Relaxed structures: LuV on amorphous ZrO2

The learned potential PET-MAD made the oxide and the electrode by melting and quenching. DFT then relaxed the atoms toward forces of 0.1 eV/Å.

A periodic stack of oxide and electrode (Lu28O84V28Zr42), relaxed in r2SCAN:
182
Lattice="10.5 0 0 0 10.5 0 0 0 25.2394" pbc="T T T"
Zr 4.001 10.259 0.096
Zr 7.889 1.504 0.377
O 0.297 5.075 0.556
Zr 3.619 3.285 0.802
O 5.938 6.417 0.801
O 7.492 9.868 0.794
O 4.832 1.282 1.239
Zr 9.921 6.621 1.242
O 4.97 8.793 1.202
O 2.159 10.165 1.206
O 9.598 2.456 1.287
O 1.72 2.552 1.255
O 7.065 3.428 1.259
O 2.456 7.366 1.59
O 10.241 10.269 1.804
O 4.025 4.875 1.939
Zr 4.378 7.03 2.148
O 8.83 5.22 2.438
O 7.676 1.28 2.496
Zr 0.572 1.526 2.481
O 8.358 7.685 2.475
Zr 8.383 9.649 2.663
Zr 1.742 8.755 2.794
Zr 8.252 3.348 2.978
Zr 5.598 1.14 3.149
O 3.739 2.501 3.203
O 0.275 7.146 3.204
O 3.572 8.433 3.607
O 6.643 9.856 3.76
O 10.076 2.709 3.872
O 6.312 2.945 3.918
O 5.285 6.322 3.892
O 1.51 0.556 3.973
Zr 4.556 4.351 3.984
Zr 8.92 6.379 4.188
O 9.287 9.749 4.536
O 4.417 0.354 4.633
O 8.23 4.443 4.801
O 2.82 4.94 4.766
Zr 2.928 1.747 4.974
O 1.546 8.66 5.005
Zr 1.763 6.58 5.296
O 7.622 7.361 5.381
O 10.412 5.655 5.57
Zr 3.656 9.184 5.655
Zr 7.393 9.698 5.671
O 4.471 2.925 5.796
Zr 10.1 3.521 5.851
Zr 5.781 6.544 6.018
O 7.147 1.127 6.104
O 1.656 2.942 6.116
Zr 6.548 3.315 6.145
O 3.685 7.126 6.087
Zr 0.353 10.061 6.08
O 2.456 0.254 6.395
O 10.272 1.495 6.547
O 5.614 8.896 6.47
O 8.46 3.276 7.031
O 8.968 9.699 7.045
Lu 3.181 4.11 7.06
O 6.557 5.086 7.317
V 0.755 5.964 7.825
Lu 8.577 1.262 7.909
V 3.122 6.821 7.98
V 1.085 2.258 8.098
V 2.802 0.156 8.345
Lu 8.457 4.737 8.594
V 1.718 8.386 8.687
Lu 9.344 8.486 8.723
Lu 5.326 8.91 8.685
Lu 5.376 5.354 9.264
V 1.172 0.288 9.604
V 3.08 2.443 9.61
V 0.306 3.73 9.804
V 2.448 4.871 9.801
Lu 5.939 1.72 9.964
V 0.646 6.412 9.969
V 7.46 9.674 10.76
Lu 9.49 1.204 11.105
Lu 8.087 6.779 11.165
Lu 3.415 7.337 11.218
V 1.605 2.468 11.442
Lu 3.487 0.18 11.533
Lu 0.289 8.744 11.665
V 6.06 8.923 11.669
Lu 8.418 3.829 12.128
Lu 4.254 3.775 12.157
Lu 0.903 5.411 12.634
Lu 6.591 0.949 13.016
V 6.47 6.255 13.393
Lu 1.23 0.431 13.844
Lu 8.237 8.804 13.947
V 2.03 3.142 14.046
V 2.14 7.994 14.004
V 3.946 6.079 14.148
V 3.917 1.679 14.425
Lu 4.907 9.114 14.396
V 8.944 1.3 14.504
V 8.855 5.674 14.514
V 0.474 8.16 14.722
V 9.957 3.461 14.818
Lu 6.817 3.383 14.964
V 6.354 6.429 15.237
V 3.908 3.73 15.281
V 7.438 0.322 15.922
Lu 1.185 5.533 15.863
V 3.837 6.724 15.899
Lu 2.682 9.555 16.649
Lu 10.155 10.377 16.721
V 8.613 4.531 16.838
Lu 1.795 2.357 16.939
V 8.792 2.22 17.085
Lu 9.018 7.368 17.22
Lu 5.135 1.523 17.322
Lu 5.299 4.832 17.701
Lu 5.551 8.321 17.72
O 1.592 5.877 17.935
O 3.135 0.888 18.099
O 3.45 8.617 18.622
O 7.555 8.157 18.682
Zr 7.651 10.316 18.726
O 9.921 9.939 18.829
O 5.553 10.318 18.909
O 1.538 3.05 19.002
O 5.381 2.995 19.022
Zr 0.035 4.86 18.957
O 8.522 1.638 19.059
Zr 2.792 6.656 19.256
O 9.911 6.85 19.277
Zr 7.491 3.389 19.377
Zr 0.027 1.756 19.73
O 4.321 5.331 19.657
Zr 3.711 10.359 19.783
Zr 3.383 3.396 20.077
Zr 8.037 6.735 20.178
O 9.568 3.577 20.431
O 1.936 5.146 20.511
O 1.67 0.279 20.572
O 1.729 7.983 20.614
Zr 0.074 9.196 20.57
O 7.039 4.939 20.652
O 5.986 7.36 20.7
O 4.11 1.553 21.081
O 6.886 10.206 21.217
O 9.726 0.615 21.321
O 8.94 8.311 21.275
O 3.907 9.293 21.625
O 1.94 2.834 21.662
O 7.408 2.362 21.752
Zr 5.413 5.712 21.866
O 4.223 3.999 21.972
O 8.803 6.005 22.103
Zr 5.858 8.804 22.152
Zr 8.647 4.007 22.342
Zr 2.412 1.109 22.481
O 3.499 6.458 22.458
Zr 8.18 0.457 22.561
Zr 1.995 4.811 22.608
Zr 2.303 8.064 22.578
O 0.36 9.148 22.794
Zr 5.474 2.553 22.928
O 0.112 4.043 23.008
O 6.634 4.449 23.073
O 0.936 6.599 23.05
O 6.043 7.008 23.312
Zr 9.45 7.548 23.256
O 7.809 8.957 23.454
O 3.961 1.393 23.835
O 6.742 1.298 23.965
O 1.147 1.423 24.025
O 5.277 9.366 24.043
O 2.499 9.612 23.964
O 9.29 0.611 24.401
O 8.591 3.444 24.377
O 2.414 3.98 24.458
O 5.139 3.63 24.741
Zr 0.303 3.308 24.924
O 8.341 6.56 24.919
Zr 0.583 10.074 24.879
Zr 6.885 4.839 25.106
Zr 6.621 8.205 25.14
O 10.353 8.184 25.191

A periodic stack of oxide and electrode (Lu28O84V28Zr42), relaxed in r2SCAN:
182
Lattice="10.5 0 0 0 10.5 0 0 0 24.8073" pbc="T T T"
Zr 7.814 2.313 0.082
O 0.479 0.897 0.426
O 4.06 6.575 0.526
O 5.888 1.692 0.712
Zr 1.956 2.312 0.719
O 8.379 0.564 0.876
O 6.343 4.489 0.96
O 7.792 6.839 1.018
O 1.839 7.426 1.073
O 6.338 9.027 1.21
O 2.191 4.217 1.625
Zr 8.525 5.025 1.646
O 10.356 5.805 1.665
O 3.406 1.345 1.839
Zr 4.809 3.39 1.758
O 9.239 8.927 1.751
O 8.742 2.909 2.037
Zr 5.221 0.127 2.06
O 3.743 8.995 2.115
Zr 9.949 0.509 2.2
Zr 3.683 7.046 2.615
Zr 0.273 7.602 2.551
O 1.046 1.964 2.69
O 5.809 6.878 2.757
Zr 7.372 8.195 2.86
O 0.928 9.681 2.925
O 5.551 2.16 3.132
O 4.17 4.856 3.156
O 6.997 10.288 3.196
O 7.551 4.802 3.556
O 1.86 6.592 3.617
Zr 2.348 0.579 3.703
Zr 1.991 4.023 3.742
O 9.109 7.305 3.763
O 9.392 1.035 4.153
Zr 8.775 3.108 4.176
O 4.298 0.029 4.292
O 3.099 2.496 4.302
O 0.101 3.974 4.465
Zr 5.793 5.544 4.47
O 4.226 7.175 4.686
O 6.967 8.47 4.92
Zr 7.721 0.065 5.103
Zr 5.107 1.932 5.158
O 7.238 2.288 5.246
O 1.516 0.482 5.519
O 5.25 3.969 5.694
O 2.372 4.757 5.715
Zr 2.389 6.841 5.762
Zr 8.637 7.275 5.873
Lu 4.989 8.902 5.928
O 0.315 6.948 6.013
O 6.927 6.024 6.118
O 9.147 9.407 6.324
O 6.186 0.262 6.467
Zr 10.225 0.958 6.526
Lu 0.245 4.68 6.647
O 2.719 8.687 6.6
O 9.459 2.927 6.765
O 3.86 1.823 6.86
Lu 7.342 3.943 6.993
Zr 2.589 0.167 7.44
Lu 3.701 3.968 7.392
V 6.158 6.909 7.808
Lu 0.358 8.36 7.821
V 5.311 1.138 8.172
Lu 7.862 10.036 8.171
V 3.459 7.72 8.351
V 9.519 2.725 8.855
V 0.329 0.532 9.233
V 2.175 5.937 9.245
V 5.673 5.892 9.197
V 4.86 9.301 9.209
Lu 9.233 5.935 9.287
V 6.286 2.358 9.372
V 1.177 4.162 9.687
V 2.236 9.358 9.919
V 7.836 3.742 10.29
Lu 3.127 1.546 10.542
Lu 7.361 8.02 10.455
V 10.191 9.234 10.605
V 5.552 10.443 10.595
Lu 4.248 4.338 10.827
V 0.873 7.4 10.803
Lu 8.308 0.697 11.094
Lu 3.971 7.64 11.572
Lu 0.182 2.318 11.755
V 9.771 5.081 12.03
V 1.7 5.222 11.981
Lu 6.269 2.495 12.43
Lu 6.981 5.804 12.639
V 9.529 7.543 12.583
Lu 1.739 9.863 12.727
V 2.664 2.989 13.222
Lu 6.636 9.163 13.411
V 9.535 9.943 13.697
V 9.002 3.563 13.761
Lu 4.02 5.292 14.067
V 8.856 1.21 14.182
V 1.008 4.082 14.195
Lu 4.253 0.865 14.321
Lu 1.265 7.01 14.352
V 0.943 1.69 14.528
V 9.094 5.664 14.675
V 8.967 7.623 14.915
V 3.9 8.404 14.866
Lu 6.694 3.414 15.511
Lu 6.229 6.762 16.03
Lu 7.839 9.776 16.225
V 4.517 9.339 16.269
Lu 3.047 2.992 16.442
Lu 1.034 9.899 16.37
Lu 9.971 3.049 16.581
Lu 3.074 6.738 17.413
Lu 9.803 6.712 17.648
Zr 5.912 1.167 17.709
O 7.075 3.086 17.85
O 5.249 6.415 18.02
O 7.75 0.19 18.128
O 3.04 4.585 18.077
Zr 5.21 4.404 18.449
O 4.45 2.397 18.574
O 0.264 10.167 18.581
O 1.252 6.557 18.698
O 10.316 2.893 18.812
O 7.595 7.969 18.841
Zr 5.416 8.44 18.783
Zr 1.262 4.541 19.161
O 9.133 5.251 19.176
O 5.206 10.427 19.256
Zr 8.852 9.704 19.495
Zr 8.299 3.307 19.555
O 3.526 7.783 19.611
Zr 1.559 8.653 19.652
O 6.733 4.852 19.904
O 2.482 0.066 19.987
Zr 0.714 1.285 19.974
O 9.827 7.872 20.049
O 2.273 2.718 20.121
Zr 4.047 1.3 20.286
O 9.018 1.29 20.286
Zr 7.905 6.567 20.276
O 6.482 2.244 20.479
O 4.303 4.93 20.578
O 5.858 7.469 20.872
O 7.53 9.733 21.105
O 0.269 9.887 21.223
O 0.681 4.521 21.284
Zr 3.743 6.662 21.44
O 1.782 7.453 21.37
O 8.287 3.761 21.602
Zr 5.897 3.975 21.693
Zr 7.653 1.19 21.897
O 0.673 1.929 21.887
O 4.812 0.253 21.964
O 4.176 2.722 21.967
O 8.93 6.456 22.034
Zr 2.2 3.394 22.243
Zr 0.004 7.883 22.267
Zr 5.913 9.018 22.29
Zr 9.746 4.674 22.797
O 2.843 5.337 22.964
O 5.843 5.427 23.018
O 4.2 7.986 22.991
Zr 0.497 0.408 23.228
O 6.488 2.528 23.173
O 9.042 1.603 23.329
O 9.572 9.241 23.493
O 6.892 10.469 23.506
O 2.43 1.471 23.582
O 0.339 6.342 23.649
O 6.896 7.857 23.619
O 1.636 9.176 23.576
Zr 4.672 1.462 23.734
O 0.985 3.767 24.014
O 8.682 4.23 24.51
O 3.842 3.155 24.749
Zr 3.171 8.653 24.686
O 4.348 10.234 24.744
Zr 1.863 5.57 24.768
Zr 6.03 6.342 24.768
Zr 8.009 9.188 24.784

A periodic stack of oxide and electrode (Lu28O84V28Zr42), relaxed in r2SCAN:
182
Lattice="10.5 0 0 0 10.5 0 0 0 25.1597" pbc="T T T"
Zr 9.207 8.92 0.118
O 2.968 0.582 0.408
Zr 7.36 5.556 0.367
Zr 3.888 7.231 0.35
O 8.988 2.174 0.517
O 5.017 8.984 0.553
O 1.438 2.748 0.778
Zr 10.212 3.995 0.871
O 5.353 6.044 0.941
O 7.682 7.626 0.905
O 0.347 10.356 0.937
Zr 6.859 2.323 0.955
O 2.188 8.193 1.009
O 5.673 0.757 1.591
O 8.254 10.057 1.593
O 10.107 7.768 1.705
O 3.647 3.86 1.945
O 6.425 4.102 1.877
O 8.924 5.309 1.965
Zr 2.308 9.995 1.952
O 1.188 4.961 2.07
Zr 6.341 9.41 2.093
Zr 9.667 1.088 2.236
Zr 1.263 6.908 2.521
O 3.506 6.837 2.738
O 10.025 3.073 2.759
O 7.685 1.924 2.905
Zr 4.867 5.19 2.946
Zr 8.442 7.106 2.866
O 1.303 0.984 3.098
Zr 1.985 3.183 3.137
O 3.985 9.701 3.17
Zr 8.018 3.946 3.345
O 6.375 7.714 3.269
O 1.648 8.709 3.663
O 9.419 0.373 4.113
O 6.42 10.214 4.074
O 3.596 2.218 4.207
O 0.339 6.488 4.312
O 3.212 4.738 4.359
O 5.957 4.172 4.454
O 8.229 5.696 4.474
O 8.592 8.307 4.511
Zr 3.565 7.973 4.573
Zr 4.439 0.493 4.772
Zr 0.661 10.203 4.885
O 1.081 3.407 4.977
Zr 7.695 1.048 5.087
O 8.351 3.04 5.232
O 5.091 6.747 5.267
Zr 6.631 8.313 5.327
O 2.557 10.492 5.649
Zr 4.351 3.544 5.758
Zr 1.467 5.29 5.779
O 4.773 9.177 5.78
O 5.782 1.72 5.856
Zr 9.538 7.009 5.904
O 2.628 7.206 6.186
Zr 7.515 4.693 6.321
O 0.037 8.876 6.287
Lu 10.15 2.711 6.442
O 9.74 4.969 6.505
O 7.384 9.978 6.533
O 7.479 6.864 6.679
O 3.093 4.691 7.04
O 5.65 4.473 7.205
Lu 4.452 6.465 7.402
Lu 2.216 0.709 7.654
Lu 9.281 10.198 7.671
Lu 1.312 7.814 7.801
Lu 5.972 0.782 7.945
V 9.515 4.821 8.49
V 7.891 6.703 8.607
V 8.549 2.39 8.962
Lu 2.196 4.217 8.96
V 10.333 2.235 9.388
Lu 6.22 4.257 9.374
V 3.644 9.033 9.388
V 6.774 8.471 9.459
V 9.655 8.076 9.703
V 0.271 6.101 10.168
V 1.372 9.511 10.199
V 2.438 7.216 10.386
V 5.248 6.976 10.523
V 5.685 9.84 10.528
Lu 3.425 1.476 10.676
Lu 8.512 0.051 10.935
V 8.217 6.721 11.165
V 4.011 5.509 11.288
V 6.265 2.074 11.376
Lu 8.938 3.809 11.53
Lu 1.463 4.43 12.329
V 6.721 8.36 12.303
Lu 3.51 9.023 12.348
V 6.605 5.406 12.386
Lu 10.471 8.01 12.416
V 5.763 0.748 12.541
Lu 0.593 1.307 12.646
V 5.148 6.589 13.384
Lu 4.527 3.646 13.464
V 7.909 7.225 14.034
V 9.371 5.439 14.056
Lu 7.438 2.459 14.197
Lu 2.311 6.778 14.231
Lu 8.566 10.07 14.191
Lu 3.169 0.966 14.494
V 10.21 3.409 14.692
V 0.834 9.519 14.653
V 6.836 5.196 14.871
Lu 5.656 9.144 15.144
V 2.125 3.77 15.239
V 10.407 7.973 15.362
Lu 4.162 5.674 16.449
Lu 0.708 1.344 16.544
Lu 0.453 5.498 16.698
Lu 4.985 2.503 16.884
Lu 2.42 8.85 16.887
V 9.151 9.362 16.937
V 8.266 0.462 17.119
Lu 7.626 6.968 17.067
Lu 8.196 3.435 17.188
O 8.189 5.358 18.414
O 1.398 0.656 18.489
O 4.193 9.256 18.466
O 3.585 2.554 18.643
O 6.236 3.233 18.58
O 3.945 5.466 18.686
O 6.032 7.269 18.696
O 1.946 7.972 18.814
O 0.583 5.473 18.923
Zr 2.302 4.029 19.043
Zr 3.407 0.581 19.111
O 7.919 0.375 19.156
Zr 6.087 5.24 19.241
O 8.831 2.742 19.266
Zr 0.009 7.757 19.27
Zr 6.404 9.367 19.338
Zr 10.023 0.836 19.479
Zr 3.832 7.456 19.517
O 5.489 0.734 19.734
Zr 9.437 4.608 19.935
Zr 7.044 2.044 20.134
O 0.74 2.927 20.142
O 10.328 9.444 20.478
O 7.307 4.443 20.662
O 9.573 6.634 20.832
O 2.784 0.202 20.898
O 4.946 8.617 20.853
O 2.692 4.406 21.046
O 7.462 8.804 21.073
O 5.15 5.875 21.162
O 2.662 7.443 21.315
O 8.812 0.992 21.543
O 9.574 4.182 21.938
O 6.748 2.467 22.122
Zr 1.091 3.427 22.106
Zr 9.116 9.492 22.144
Zr 3.189 9.282 22.169
Zr 6.326 4.472 22.529
Zr 3.256 5.809 22.51
Zr 6.179 8.124 22.597
O 1.181 5.377 22.835
Zr 9.81 6.096 22.856
O 4.933 9.914 23.065
O 4.503 4.364 23.282
O 7.128 6.257 23.308
Zr 8.387 1.93 23.424
O 1.808 9.997 23.376
O 2.399 2.502 23.451
O 4.267 7.461 23.452
O 10.007 8.017 23.46
O 10.415 2.526 23.597
O 7.631 8.955 23.652
O 9.589 0.112 23.88
O 7.282 3.75 24.333
Zr 1.094 1.013 24.43
O 6.946 0.979 24.459
O 9.418 5.373 24.698
O 2.877 5.606 24.734
Zr 4.93 0.443 24.803
Zr 3.307 3.589 25.04
O 4.936 2.487 25.06
